Relaxed surfaces of Au3Si3Ge2P6 (I-43m)

Miller indices refer to the conventional cell with roughly a = 10.2 Å. A slab's termination, or an adsorbate's site, needn't be the most stable one. Unless it was free, the lattice is the bulk crystal's, which may come from another functional.

A (211) slab (18 Au, 12 Ge, 36 P and 18 Si atoms), relaxed in r2SCAN with the first 31 atoms held:
84
Lattice="8.7981 0 0 0 14.3672 0 0 0 27.4382" pbc="T T F"
P 6.589 7.184 11.539
P 6.502 3.553 11.668
P 6.502 10.814 11.668
Au 4.673 0 12.033
P 0.723 1.704 12.735
Si 7.332 5.388 12.682
P 0.786 5.48 12.691
P 0.786 8.888 12.691
Si 7.332 8.979 12.682
P 0.723 12.663 12.735
Au 7.057 1.46 12.876
Au 7.057 12.907 12.876
P 3.719 3.553 13.635
P 3.719 10.814 13.635
Ge 2.206 0 13.719
Si 1.466 3.592 13.719
P 3.569 7.184 13.675
Si 1.466 10.775 13.719
Ge 1.22 7.184 14.416
Au 4.673 1.46 14.562
Au 4.673 12.907 14.562
P 6.652 5.334 14.831
Si 4.399 5.388 14.756
Si 4.399 8.979 14.756
P 6.652 9.033 14.831
Au 7.057 0 15.405
Ge 7.085 2.988 15.444
Ge 7.085 11.379 15.444
P 0.723 0 15.687
P 0.636 3.63 15.815
P 0.636 10.737 15.815
P 4.042 0 7.087
P 3.763 3.646 7.389
P 3.763 10.721 7.389
Ge 1.651 2.618 7.455
Ge 1.651 11.749 7.455
Au 1.755 0 7.676
P 6.638 5.416 8.325
P 6.638 8.952 8.325
Si 4.513 1.795 8.404
Si 4.513 12.572 8.404
P 6.755 1.73 8.505
P 6.755 12.637 8.505
Au 4.262 5.433 8.98
Au 4.262 8.935 8.98
Ge 7.817 7.184 9.431
P 0.811 3.692 9.494
Si 7.31 3.655 9.527
P 0.811 10.675 9.494
Si 7.31 10.712 9.527
P 0.561 0 9.69
Ge 7.003 0 10.188
Au 1.847 5.731 10.401
Au 1.847 8.636 10.401
Si 1.497 1.845 10.627
P 3.752 1.796 10.609
Si 1.497 12.522 10.627
P 3.752 12.571 10.609
Au 4.175 7.184 11.192
Ge 4.161 4.097 11.3
Ge 4.161 10.27 11.3
Au 7.92 7.184 15.858
Au 1.414 5.755 16.704
Au 1.414 8.612 16.704
P 3.739 1.744 16.825
P 3.739 12.623 16.825
Si 1.479 1.816 16.856
Si 1.479 12.551 16.856
P 3.774 5.416 16.95
P 3.774 8.951 16.95
P 6.505 3.571 17.816
P 6.505 10.797 17.816
P 6.566 0 17.942
Au 7.108 5.838 18.132
Au 7.108 8.529 18.132
Si 4.253 3.519 18.172
Si 4.253 10.849 18.172
Ge 4.814 7.184 18.316
Ge 4.073 0 18.528
Si 7.604 1.842 18.616
Si 7.604 12.525 18.616
P 0.928 2.271 19.03
P 0.928 12.096 19.03
Au 1.351 0 19.41

A (110) slab (12 Au, 8 Ge, 24 P and 12 Si atoms), relaxed in r2SCAN:
56
Lattice="8.7981 0 0 -2.9327 8.2949 0 0 0 28.6644" pbc="T T F"
P 3.308 8.181 7.422
P 2.788 1.872 7.781
P 0.195 6.454 7.9
Si 4.123 0.086 8.415
Ge 4.495 6.264 8.404
P 6.562 3.334 8.701
Si 7.369 1.284 8.795
Si -1.801 7.08 8.792
P 1.02 1.085 8.967
Au 3.904 3.716 9.021
Au 1.288 4.995 9.475
Ge -0.903 4.034 10.507
P 6.82 0.093 10.714
Ge 4.509 0.716 10.766
P -2.078 6.105 10.811
Au 1.521 2.638 10.859
Au 4.279 5.881 10.994
Au 4.21 2.969 11.895
Au 2.051 5.004 12.349
P 1.004 7.273 12.399
P 6.697 3.148 12.472
Si -1.246 7.249 12.542
Si 7.522 1.067 12.587
P 0.967 1.098 12.671
Ge 4.368 5.94 13.704
P 3.769 2.108 14.281
Si -1.318 4.145 14.327
P 0.938 4.071 14.295
Si 1.615 8.292 14.337
P -2.097 6.255 14.384
P 3.87 8.218 14.369
Ge 1.435 1.793 14.96
P 3.9 5.246 15.993
Si 4.619 3.102 16.122
Si 1.657 5.214 16.078
P 0.832 7.295 16.193
Au 7.916 0.857 16.316
P 6.87 3.126 16.265
Au -1.656 7.116 16.769
Au 1.346 1.733 17.671
Au 4.453 6.785 17.805
P 3.787 1.958 17.853
Ge -1.356 4.863 17.898
P 0.955 4.24 17.95
Ge 2.03 8.181 18.157
Au 7.153 0.848 19.19
Au -1.961 7.864 19.643
P 3.953 5.233 19.697
Si 4.064 2.932 19.872
Si 1.504 5.432 19.869
P 0.696 7.482 19.963
Si 7.055 4.233 20.249
Ge 1.562 2.116 20.261
P 6.06 2.307 20.765
P 5.721 6.019 20.883
P 0.375 4.034 21.243

A (211) slab (18 Au, 12 Ge, 36 P and 18 Si atoms), relaxed in r2SCAN with the first 28 atoms held:
84
Lattice="8.7981 0 0 0 14.3672 0 0 0 26.0888" pbc="T T F"
Ge 4.153 4.196 11.297
Au 4.125 7.184 11.257
Ge 4.153 10.172 11.297
P 6.589 7.184 11.539
P 6.502 3.553 11.668
P 6.502 10.814 11.668
Au 4.673 0 12.033
P 0.723 1.704 12.735
Si 7.332 5.388 12.682
P 0.786 5.48 12.691
P 0.786 8.888 12.691
Si 7.332 8.979 12.682
P 0.723 12.663 12.735
Au 7.057 1.46 12.876
Au 7.057 12.907 12.876
P 3.719 3.553 13.635
P 3.719 10.814 13.635
Ge 2.206 0 13.719
Si 1.466 3.592 13.719
P 3.569 7.184 13.675
Si 1.466 10.775 13.719
Ge 1.22 7.184 14.416
Au 4.673 1.46 14.562
Au 4.673 12.907 14.562
P 6.652 5.334 14.831
Si 4.399 5.388 14.756
Si 4.399 8.979 14.756
P 6.652 9.033 14.831
P 3.966 0 7.083
P 3.645 3.605 7.332
P 3.645 10.762 7.332
Ge 1.541 2.576 7.384
Ge 1.541 11.791 7.384
Au 1.669 0 7.648
P 6.503 5.313 8.207
P 6.503 9.054 8.207
Si 4.43 1.795 8.397
Si 4.43 12.572 8.397
P 6.679 1.72 8.489
P 6.679 12.647 8.489
Au 0.969 7.184 8.767
Au 4.176 5.404 8.916
Au 4.176 8.963 8.916
Ge 7.388 7.184 9.231
P 0.738 3.626 9.437
P 0.738 10.741 9.437
Si 7.246 3.633 9.512
Si 7.246 10.734 9.512
P 0.516 0 9.69
Ge 6.949 0 10.185
Si 1.461 1.833 10.619
P 3.722 1.837 10.614
Au 1.968 5.446 10.566
Au 1.968 8.921 10.566
Si 1.461 12.534 10.619
P 3.722 12.53 10.614
Au 7.031 0 15.422
Ge 7.051 2.974 15.507
Ge 7.051 11.393 15.507
P 0.705 0 15.582
P 0.602 3.549 15.847
P 0.602 10.818 15.847
Au 7.95 7.184 15.868
Au 1.439 5.698 16.662
Au 1.439 8.669 16.662
Si 1.452 1.689 16.825
P 3.701 1.745 16.824
P 3.701 12.622 16.824
Si 1.452 12.678 16.825
P 3.796 5.408 16.953
P 3.796 8.959 16.953
P 6.356 0 17.808
P 6.586 3.506 17.836
P 6.586 10.862 17.836
Au 7.096 5.82 18.11
Au 7.096 8.547 18.11
Si 4.302 3.504 18.161
Si 4.302 10.864 18.161
Ge 4.84 7.184 18.307
Ge 4.046 0 18.514
P 0.729 1.144 18.941
Si 7.283 1.665 18.943
Si 7.283 12.702 18.943
P 0.729 13.224 18.941

A (111) slab (24 Au, 16 Ge, 48 P and 24 Si atoms), relaxed in r2SCAN with the first 56 atoms held:
112
Lattice="14.3672 0 0 7.1836 12.4423 0 0 0 24.5876" pbc="T T F"
P 10.814 6.243 10.043
P 17.92 6.243 10.043
P 14.367 12.398 10.043
P 5.48 3.164 10.13
P 8.888 3.164 10.13
P 7.184 6.115 10.13
P 12.663 3.119 10.193
P 16.071 3.119 10.193
P 9.033 9.407 10.193
P 19.702 9.407 10.193
P 10.737 12.359 10.193
P 17.998 12.359 10.193
Ge 14.367 4.845 10.626
Au 12.907 7.452 10.598
Au 15.827 7.452 10.598
Ge 11.379 10.02 10.626
Au 14.367 9.981 10.598
Ge 17.355 10.02 10.626
Si 5.388 1.037 10.873
Si 8.979 1.037 10.873
Si 3.592 4.147 10.873
Si 10.775 4.147 10.873
Si 5.388 7.258 10.873
Si 8.979 7.258 10.873
Au 1.46 0.843 11.147
Au 12.907 0.843 11.147
Au 7.184 10.757 11.147
Ge 7.184 4.147 11.612
P 14.367 4.103 12.975
P 10.737 10.391 12.975
P 17.998 10.391 12.975
P 5.334 1.112 13.125
P 9.033 1.112 13.125
P 3.63 4.064 13.125
P 10.737 4.064 13.125
P 5.48 7.266 13.125
P 8.888 7.266 13.125
P 12.663 7.311 13.062
P 16.071 7.311 13.062
P 14.367 10.263 13.062
Au 14.367 1.686 13.531
Au 8.644 11.599 13.531
Au 20.091 11.599 13.531
Ge 2.988 1.725 13.559
Ge 11.379 1.725 13.559
Ge 7.184 8.992 13.559
Si 12.571 5.184 13.805
Si 16.163 5.184 13.805
Si 10.775 8.295 13.805
Si 17.959 8.295 13.805
Si 12.571 11.405 13.805
Si 16.163 11.405 13.805
Au 7.184 2.462 14.08
Au 5.724 4.99 14.08
Au 8.644 4.99 14.08
Ge 14.367 8.295 14.545
P 3.692 2.132 7.123
P 10.675 2.132 7.123
P 12.611 5.249 7.058
P 16.123 5.249 7.058
P 7.184 8.179 7.123
P 10.851 8.297 7.058
P 17.883 8.297 7.058
P 12.607 11.339 7.058
P 16.127 11.339 7.058
P 14.367 2.037 7.151
P 8.948 11.424 7.151
P 19.787 11.424 7.151
Ge 7.184 0.434 7.668
Au 5.733 3.31 7.716
Au 8.635 3.31 7.716
Au 7.184 5.823 7.716
Ge 3.967 6.004 7.668
Ge 10.4 6.004 7.668
Si 3.649 0.003 7.91
Si 10.718 0.003 7.91
Si 1.827 3.159 7.91
Si 12.54 3.159 7.91
Si 5.361 9.281 7.91
Si 9.006 9.281 7.91
Au 14.367 6.496 8.299
Au 12.809 9.194 8.299
Au 15.925 9.194 8.299
Ge 0 0 8.38
P 3.548 2.048 15.935
P 10.819 2.048 15.935
P 7.184 8.346 15.935
P 14.367 2.066 15.983
P 8.973 11.409 15.983
P 19.762 11.409 15.983
P 12.317 5.152 16.07
P 16.417 5.152 16.07
P 10.62 8.091 16.07
P 18.114 8.091 16.07
P 12.671 11.642 16.07
P 16.064 11.642 16.07
Au 5.651 3.263 16.318
Au 8.716 3.263 16.318
Au 7.184 5.917 16.318
Ge 7.184 0.966 16.4
Ge 4.428 5.738 16.4
Ge 9.939 5.738 16.4
Au 14.367 6.254 16.397
Au 12.599 9.316 16.397
Au 16.135 9.316 16.397
Si 3.541 0.035 16.953
Si 10.827 0.035 16.953
Si 1.8 3.049 16.953
Si 12.567 3.049 16.953
Si 5.443 9.359 16.953
Si 8.924 9.359 16.953
Ge 0 0 17.402

A (332) slab (30 Au, 20 Ge, 60 P and 30 Si atoms), relaxed in r2SCAN with the first 52 atoms held:
140
Lattice="14.3672 0 0 0 16.847 0 0 0 25.3514" pbc="T T F"
Si 5.388 3.829 11
Si 8.979 3.829 11
P 1.849 16.548 11.039
P 12.518 16.548 11.039
Ge 7.184 7.021 11.186
Au 7.184 0.336 11.338
Au 1.46 3.686 11.303
Au 12.907 3.686 11.303
Ge 4.196 0.38 11.359
Ge 10.172 0.38 11.359
P 3.63 13.406 11.442
P 10.737 13.406 11.442
P 0 13.295 11.55
Au 0 1.196 11.744
Au 5.724 14.693 11.779
Au 8.644 14.693 11.779
P 1.704 10.388 12.064
P 5.48 10.356 12.134
P 8.888 10.356 12.134
P 12.663 10.388 12.064
Si 1.796 14.55 12.083
Si 12.571 14.55 12.083
Ge 7.184 12.13 12.26
P 0 7.214 12.536
Si 3.592 11.487 12.624
Si 10.775 11.487 12.624
P 3.63 7.202 12.691
P 10.737 7.202 12.691
P 5.334 4.295 13.205
P 9.033 4.295 13.205
Si 1.796 8.424 13.165
Si 12.571 8.424 13.165
Ge 0 11.615 13.352
Au 0 4.931 13.504
Ge 2.988 4.974 13.525
Ge 11.379 4.974 13.525
Au 5.724 8.28 13.469
Au 8.644 8.28 13.469
P 3.553 1.154 13.608
P 10.814 1.154 13.608
P 7.184 1.042 13.716
Au 1.46 2.441 13.945
Au 12.907 2.441 13.945
Au 7.184 5.79 13.91
Si 5.388 2.297 14.248
Si 8.979 2.297 14.248
P 5.48 14.983 14.23
P 8.888 14.983 14.23
P 1.704 14.95 14.299
P 12.663 14.95 14.299
Ge 0 16.725 14.426
P 7.184 11.809 14.702
P 3.61 4.004 7.019
P 10.757 4.004 7.019
P 0 4.015 7.161
P 5.415 0.875 7.612
P 8.952 0.875 7.612
P 1.752 1.009 7.642
P 12.615 1.009 7.642
Au 5.796 4.592 7.833
Au 8.571 4.592 7.833
Ge 7.184 2.41 8.033
Si 1.867 4.809 8.078
Si 12.5 4.809 8.078
P 0 14.784 8.147
P 3.663 14.838 8.122
P 10.704 14.838 8.122
Si 3.622 2.098 8.26
Si 10.746 2.098 8.26
P 5.52 11.888 8.658
P 8.847 11.888 8.658
Ge 0 2.133 8.848
Si 1.816 15.944 8.822
Si 12.552 15.944 8.822
P 3.61 8.867 9.118
P 10.757 8.867 9.118
Ge 3.346 12.721 9.149
Ge 11.021 12.721 9.149
Au 5.658 15.885 9.203
Au 8.709 15.885 9.203
Au 0 12.691 9.275
P 7.184 8.672 9.415
Au 1.983 10.63 9.649
Au 12.384 10.63 9.649
Au 7.184 13.386 9.668
P 5.486 5.834 9.936
P 8.882 5.834 9.936
Si 5.416 9.982 9.874
Si 8.951 9.982 9.874
P 1.73 5.847 10.004
P 12.637 5.847 10.004
Ge 0 7.592 10.083
P 7.184 2.577 10.43
Si 3.626 7.056 10.419
Si 10.742 7.056 10.419
P 3.565 2.576 10.503
P 10.802 2.576 10.503
P 3.631 11.709 14.843
P 10.736 11.709 14.843
Si 3.578 16.075 14.803
Si 10.789 16.075 14.803
P 1.931 8.832 15.411
P 12.436 8.832 15.411
Si 5.377 13.009 15.44
Si 8.99 13.009 15.44
Au 7.184 9.518 15.547
Ge 7.184 16.188 15.53
Ge 4.346 9.454 15.606
Ge 10.021 9.454 15.606
Au 1.567 12.695 15.6
Au 12.8 12.695 15.6
Au 0 10.301 15.659
P 3.553 5.736 15.798
P 10.814 5.736 15.798
P 0 5.705 15.868
Au 5.655 6.991 15.975
Au 8.712 6.991 15.975
P 1.81 2.721 16.394
P 12.558 2.721 16.394
P 5.484 2.935 16.435
P 8.883 2.935 16.435
Ge 7.184 4.727 16.431
Si 1.787 6.886 16.589
Si 12.58 6.886 16.589
P 0 16.575 16.881
Au 5.449 0.696 17.135
Au 8.918 0.696 17.135
P 3.488 16.244 17.056
P 10.879 16.244 17.056
Si 3.559 3.942 17.173
Si 10.809 3.942 17.173
Au 0 14.228 17.241
Si 1.798 0.835 17.592
Si 12.569 0.835 17.592
Ge 0 3.939 17.624
P 5.033 13.024 17.616
P 9.334 13.024 17.616
Ge 2.773 13.956 17.649
Ge 11.594 13.956 17.649
Au 7.184 13.961 17.758

A (110) slab (24 Au, 16 Ge, 48 P and 24 Si atoms), relaxed in r2SCAN:
112
Lattice="10.1591 0 0 0 14.3672 0 0 0 28.5872" pbc="T T F"
P 3.872 5.43 6.999
P 3.872 8.937 6.999
Ge 3.26 3.137 7.441
Ge 3.26 11.231 7.441
Au 2.303 7.184 7.567
Au 8.348 7.184 7.9
P 6.634 3.714 8.525
P 6.634 10.653 8.525
Si 9.981 1.779 8.646
Si 9.981 12.588 8.646
Au 0.353 5.776 8.743
Au 0.353 8.591 8.743
P 1.199 0 8.791
P 1.279 3.569 8.829
Si 5.092 5.338 8.849
Si 5.092 9.029 8.849
P 1.279 10.798 8.829
Au 5.061 2.026 9.033
P 6.349 7.184 9.042
Au 5.061 12.341 9.033
Ge 7.081 0 10.071
Ge 2.264 7.184 10.321
P 8.812 1.703 10.601
Si 7.561 3.576 10.576
Si 7.561 10.791 10.576
P 8.812 12.664 10.601
Si 2.475 3.634 10.73
P 8.882 5.416 10.651
P 8.882 8.951 10.651
Si 2.475 10.733 10.73
P 3.553 1.649 10.788
P 3.853 5.417 10.793
P 3.853 8.95 10.793
P 3.553 12.718 10.788
Ge 1.769 0 11.131
Ge 7.313 7.184 11.257
P 6.384 0 12.4
Si 5.005 1.775 12.512
P 6.35 3.592 12.52
Si 10.121 5.377 12.519
Si 10.121 8.99 12.519
P 6.35 10.775 12.52
Si 5.005 12.592 12.512
P 1.262 3.562 12.623
P 1.316 7.184 12.558
P 1.262 10.805 12.623
Au 10.136 1.448 12.706
Au 10.136 12.919 12.706
Au 4.914 5.592 12.998
Au 4.914 8.775 12.998
Au 7.058 7.184 13.922
Au 8.053 0 14.2
Ge 7.998 3.006 14.247
Ge 7.998 11.362 14.247
P 3.651 1.832 14.316
Ge 2.918 4.178 14.34
P 8.73 5.351 14.272
P 8.73 9.016 14.272
Ge 2.918 10.189 14.34
P 3.651 12.535 14.316
Au 2.973 7.184 14.387
Au 1.978 0 14.665
Au 9.994 1.592 15.589
Au 9.994 12.775 15.589
Au 5.057 5.735 15.882
Au 5.057 8.632 15.882
P 6.396 0 16.029
P 6.342 3.622 15.964
P 6.342 10.746 15.964
Si 5.042 1.806 16.068
P 1.271 3.592 16.068
Si 10.085 5.409 16.076
Si 10.085 8.959 16.076
P 1.271 10.776 16.068
Si 5.042 12.561 16.068
P 1.304 7.184 16.188
Ge 2.234 0 17.33
Ge 6.849 7.184 17.457
P 8.933 1.767 17.794
P 8.632 5.535 17.799
P 8.632 8.832 17.799
P 8.933 12.6 17.794
P 3.802 1.767 17.936
Si 7.555 3.549 17.857
Si 7.555 10.818 17.857
P 3.802 12.6 17.936
Si 2.482 3.608 18.011
P 3.732 5.48 17.986
P 3.732 8.887 17.986
Si 2.482 10.759 18.011
Ge 7.344 0 18.266
Ge 2.001 7.184 18.516
P 1.27 0 19.545
Au 10.141 5.157 19.554
Au 10.141 9.21 19.554
Si 0.012 1.846 19.739
Si 0.012 12.522 19.739
Au 5.433 1.408 19.845
P 6.359 3.614 19.758
P 6.279 7.184 19.797
P 6.359 10.753 19.758
Au 5.433 12.96 19.845
Si 4.902 5.405 19.941
Si 4.902 8.962 19.941
P 1.555 3.469 20.062
P 1.555 10.898 20.062
Au 3.268 0 20.687
Au 7.382 0 21.02
Ge 8.34 4.047 21.146
Ge 8.34 10.32 21.146
P 8.951 1.754 21.588
P 8.951 12.614 21.588
